Relaxed structures: P63/mmc Al5C3N(0001) on Fd-3m Ge(100)

5 cells of Al5C3N(0001) on 3 of Ge(100), with [1-100] along [001]; the film is strained by +2.2% and −1.7% in the plane and +0.0% along its normal. The learned potential PET-MAD placed the film on the substrate, for up to three pairs of terminations. DFT then relaxed up to 6 Å on each side of the interface, with the rest of the substrate held and the rest of the film rigid, and the same atoms of each slab alone.

The strained slab of P63/mmc Al5C3N(0001) alone (50 Al, 30 C and 10 N atoms), relaxed in r2SCAN+rVV10:
90
Lattice="4.0008 4.0008 0 -8.0016 4.0008 0 0 0 32" pbc="T T F"
Al -3.969 2.371 6.614
Al -0.768 3.172 6.614
Al 2.432 3.972 6.614
Al -6.369 4.772 6.614
Al -3.169 5.572 6.614
C -2.122 1.818 6.837
C 1.078 2.618 6.837
C -4.523 4.218 6.837
C -1.322 5.018 6.837
C -3.723 7.419 6.837
Al -2.108 1.832 8.774
Al 1.093 2.632 8.774
Al -4.509 4.232 8.774
Al -1.308 5.032 8.774
Al -3.708 7.433 8.774
C -3.988 2.352 9.775
C -0.788 3.152 9.775
C 2.413 3.953 9.775
C -6.388 4.753 9.775
C -3.188 5.553 9.775
Al -0.267 1.272 10.769
Al -2.668 3.673 10.769
Al 0.533 4.473 10.769
Al -5.068 6.073 10.769
Al -1.868 6.874 10.769
C -0.257 1.282 12.685
C -2.657 3.683 12.685
C 0.543 4.483 12.685
C -5.058 6.083 12.685
C -1.857 6.884 12.685
Al -4.013 2.327 12.974
Al -0.813 3.127 12.974
Al 2.388 3.928 12.974
Al -6.414 4.728 12.974
Al -3.213 5.528 12.974
Al -0.26 1.282 14.962
N -4.014 2.329 14.964
N -0.814 3.129 14.964
Al -2.661 3.683 14.962
N 2.387 3.93 14.964
Al 0.54 4.483 14.962
N -6.415 4.73 14.964
N -3.214 5.53 14.964
Al -5.061 6.083 14.962
Al -1.861 6.883 14.962
Al -4.015 2.329 16.952
Al -0.815 3.129 16.952
Al 2.386 3.929 16.952
Al -6.416 4.73 16.952
Al -3.215 5.53 16.952
C -0.259 1.284 17.242
C -2.659 3.685 17.242
C 0.541 4.485 17.242
C -5.06 6.085 17.242
C -1.859 6.885 17.242
Al -0.272 1.274 19.16
Al -2.673 3.674 19.16
Al 0.528 4.474 19.16
Al -5.073 6.075 19.16
Al -1.873 6.875 19.16
C -3.995 2.351 20.154
C -0.794 3.151 20.154
C 2.407 3.951 20.154
C -6.395 4.751 20.154
C -3.194 5.552 20.154
Al -2.114 1.83 21.144
Al 1.087 2.63 21.144
Al -4.514 4.23 21.144
Al -1.313 5.031 21.144
Al -3.714 7.431 21.144
C -2.122 1.819 23.056
C 1.079 2.619 23.056
C -4.523 4.22 23.056
C -1.322 5.02 23.056
C -3.723 7.42 23.056
Al -3.967 2.375 23.375
Al -0.766 3.175 23.375
Al 2.434 3.976 23.375
Al -6.367 4.776 23.375
Al -3.167 5.576 23.375
Al -2.119 1.823 25.262
Al 1.081 2.623 25.262
Al -4.52 4.223 25.262
Al -1.319 5.024 25.262
Al -3.719 7.424 25.262
N -3.968 2.373 25.401
N -0.767 3.173 25.401
N 2.433 3.973 25.401
N -6.368 4.774 25.401
N -3.168 5.574 25.401

The interface (50 Al, 30 C, 48 Ge, 6 H and 10 N atoms), relaxed in r2SCAN+rVV10:
144
Lattice="4.0008 4.0008 0 -8.0016 4.0008 0 0 0 57.6" pbc="T T F"
H -2.807 2.016 7.128
H -1.188 2.007 7.133
H 1.194 2.016 7.128
H -5.189 6.008 7.133
H -2.807 6.016 7.128
H -1.188 6.008 7.133
Ge -3.996 2.009 8.073
Ge 0.005 2.009 8.073
Ge -3.996 6.01 8.073
Ge 0.003 0.008 9.45
Ge -3.997 4.009 9.45
Ge 0.003 4.009 9.45
Ge -5.998 4.005 10.859
Ge -1.997 4.005 10.859
Ge 2.004 4.005 10.859
Ge -2 2.005 12.28
Ge 2.001 2.005 12.28
Ge -2 6.005 12.28
Ge -4.001 2 13.697
Ge 0 2 13.697
Ge -4.001 6.001 13.697
Ge 0 0 15.111
Ge -4.001 4.001 15.111
Ge 0 4.001 15.111
Ge -6.001 4.001 16.526
Ge -2 4.001 16.526
Ge 2 4.001 16.526
Ge -2 2 17.94
Ge 2 2 17.94
Ge -2 6.001 17.94
Ge -4.001 2 19.355
Ge 0 2 19.355
Ge -4.001 6.001 19.355
Ge 0 0 20.769
Ge -4.001 4.001 20.769
Ge 0 4.001 20.769
Ge -6.001 4.001 22.184
Ge -2 4.001 22.184
Ge 2 4.001 22.184
Ge -2 2 23.598
Ge 2 2 23.598
Ge -2 6.001 23.598
Ge 0.003 2.006 24.99
Ge -0.005 5.977 24.992
Ge -3.994 6.014 25.052
Ge 0.052 0.066 26.446
Ge -4.081 3.946 26.412
Ge 0.036 3.988 26.412
Ge -2.012 4.016 27.724
Ge 2.065 4.038 27.872
Ge -6.014 3.999 27.98
Ge -2.466 2.068 29.079
Ge -2.58 5.916 29.159
Ge -5.24 6.09 29.263
N 2.222 2.375 31.32
Al -2.106 5.36 31.539
Al -2.937 2.145 31.588
N -1.018 1.584 31.664
N -3.467 3.997 31.738
N -0.253 4.753 31.706
Al 0.321 2.942 31.799
N -2.65 7.252 31.787
Al 3.537 3.755 31.852
Al -5.279 4.532 31.889
Al -1.085 1.61 33.682
Al -3.383 3.993 33.685
Al -0.258 4.827 33.66
Al -2.628 7.157 33.724
C -2.89 2.147 34.05
Al 2.162 2.385 33.951
C 0.325 2.94 33.986
C 3.499 3.752 34.014
C -5.274 4.558 34.03
C -2.073 5.35 34.087
Al -2.907 2.134 35.943
Al 0.269 2.96 35.934
Al 3.523 3.765 35.953
Al -5.265 4.503 35.954
Al -2.09 5.329 35.965
C -1.012 1.618 36.948
C 2.189 2.418 36.948
C -3.413 4.018 36.948
C -0.212 4.818 36.948
C -2.612 7.219 36.948
Al 0.867 1.094 37.941
Al -4.735 2.695 37.941
Al -1.534 3.495 37.941
Al 1.667 4.295 37.941
Al -3.934 5.895 37.941
C 0.852 1.083 39.858
C -4.749 2.683 39.858
C -1.548 3.483 39.858
C 1.652 4.284 39.858
C -3.949 5.884 39.858
Al -0.992 1.639 40.149
Al 2.208 2.439 40.149
Al -3.393 4.039 40.149
Al -0.192 4.84 40.149
Al -2.592 7.24 40.149
Al 0.855 1.083 42.138
N -0.991 1.637 42.138
N 2.209 2.437 42.138
Al -4.746 2.683 42.138
Al -1.545 3.483 42.138
N -3.392 4.037 42.138
Al 1.655 4.284 42.138
N -0.191 4.837 42.138
Al -3.946 5.884 42.138
N -2.592 7.238 42.138
Al -0.991 1.637 44.127
Al 2.21 2.437 44.127
Al -3.392 4.037 44.127
Al -0.191 4.838 44.127
Al -2.591 7.238 44.127
C 0.853 1.081 44.418
C -4.748 2.681 44.418
C -1.547 3.481 44.418
C 1.653 4.281 44.418
C -3.948 5.882 44.418
Al 0.86 1.084 46.332
Al -4.741 2.684 46.332
Al -1.54 3.484 46.332
Al 1.661 4.284 46.332
Al -3.941 5.885 46.332
C -1.021 1.607 47.316
C 2.18 2.407 47.316
C -3.421 4.008 47.316
C -0.221 4.808 47.316
C -2.621 7.208 47.316
Al -2.898 2.128 48.318
Al 0.303 2.928 48.318
Al 3.504 3.728 48.318
Al -5.298 4.528 48.318
Al -2.098 5.328 48.318
C -2.891 2.137 50.259
C 0.31 2.938 50.259
C 3.511 3.738 50.259
C -5.291 4.538 50.259
C -2.091 5.338 50.259
Al -1.044 1.584 50.494
Al 2.156 2.384 50.494
Al -3.445 3.985 50.494
Al -0.244 4.785 50.494
Al -2.645 7.185 50.494

The strained slab of P63/mmc Al5C3N(0001) alone (50 Al, 30 C and 10 N atoms), relaxed in r2SCAN+rVV10:
90
Lattice="4.0008 4.0008 0 -8.0016 4.0008 0 0 0 32" pbc="T T F"
N -1.008 1.548 6.61
N 2.192 2.348 6.61
N -3.409 3.949 6.61
N -0.208 4.749 6.61
N -2.609 7.149 6.61
Al -2.857 2.1 6.747
Al 0.344 2.9 6.747
Al 3.544 3.7 6.747
Al -5.258 4.5 6.747
Al -2.057 5.3 6.747
Al -1.007 1.55 8.63
Al 2.194 2.35 8.63
Al -3.407 3.95 8.63
Al -0.207 4.75 8.63
Al -2.607 7.151 8.63
C -2.851 2.106 8.941
C 0.35 2.906 8.941
C 3.55 3.707 8.941
C -5.251 4.507 8.941
C -2.051 5.307 8.941
Al -2.862 2.096 10.854
Al 0.339 2.896 10.854
Al 3.54 3.696 10.854
Al -5.262 4.496 10.854
Al -2.062 5.296 10.854
C -0.981 1.577 11.849
C 2.22 2.377 11.849
C -3.381 3.977 11.849
C -0.181 4.778 11.849
C -2.581 7.178 11.849
Al 0.898 1.053 12.842
Al -4.704 2.654 12.842
Al -1.503 3.454 12.842
Al 1.698 4.254 12.842
Al -3.903 5.854 12.842
C 0.883 1.042 14.759
C -4.718 2.642 14.759
C -1.517 3.443 14.759
C 1.683 4.243 14.759
C -3.918 5.843 14.759
Al -0.961 1.598 15.05
Al 2.24 2.398 15.05
Al -3.362 3.999 15.05
Al -0.161 4.799 15.05
Al -2.561 7.199 15.05
Al 0.886 1.042 17.039
N -0.96 1.596 17.039
N 2.24 2.396 17.039
Al -4.715 2.642 17.039
Al -1.514 3.442 17.039
N -3.361 3.996 17.039
Al 1.687 4.243 17.039
N -0.16 4.796 17.039
Al -3.915 5.843 17.039
N -2.561 7.197 17.039
Al -0.96 1.596 19.029
Al 2.241 2.396 19.029
Al -3.36 3.997 19.029
Al -0.16 4.797 19.029
Al -2.56 7.197 19.029
C 0.884 1.04 19.319
C -4.717 2.64 19.319
C -1.516 3.441 19.319
C 1.684 4.241 19.319
C -3.917 5.841 19.319
Al 0.891 1.043 21.233
Al -4.71 2.643 21.233
Al -1.509 3.443 21.233
Al 1.692 4.244 21.233
Al -3.909 5.844 21.233
C -0.99 1.566 22.217
C 2.211 2.366 22.217
C -3.39 3.967 22.217
C -0.19 4.767 22.217
C -2.59 7.167 22.217
Al -2.867 2.087 23.22
Al 0.334 2.887 23.22
Al 3.535 3.687 23.22
Al -5.267 4.487 23.22
Al -2.067 5.288 23.22
C -2.86 2.097 25.16
C 0.341 2.897 25.16
C 3.542 3.697 25.16
C -5.26 4.497 25.16
C -2.059 5.297 25.16
Al -1.013 1.543 25.395
Al 2.187 2.343 25.395
Al -3.414 3.944 25.395
Al -0.213 4.744 25.395
Al -2.614 7.144 25.395
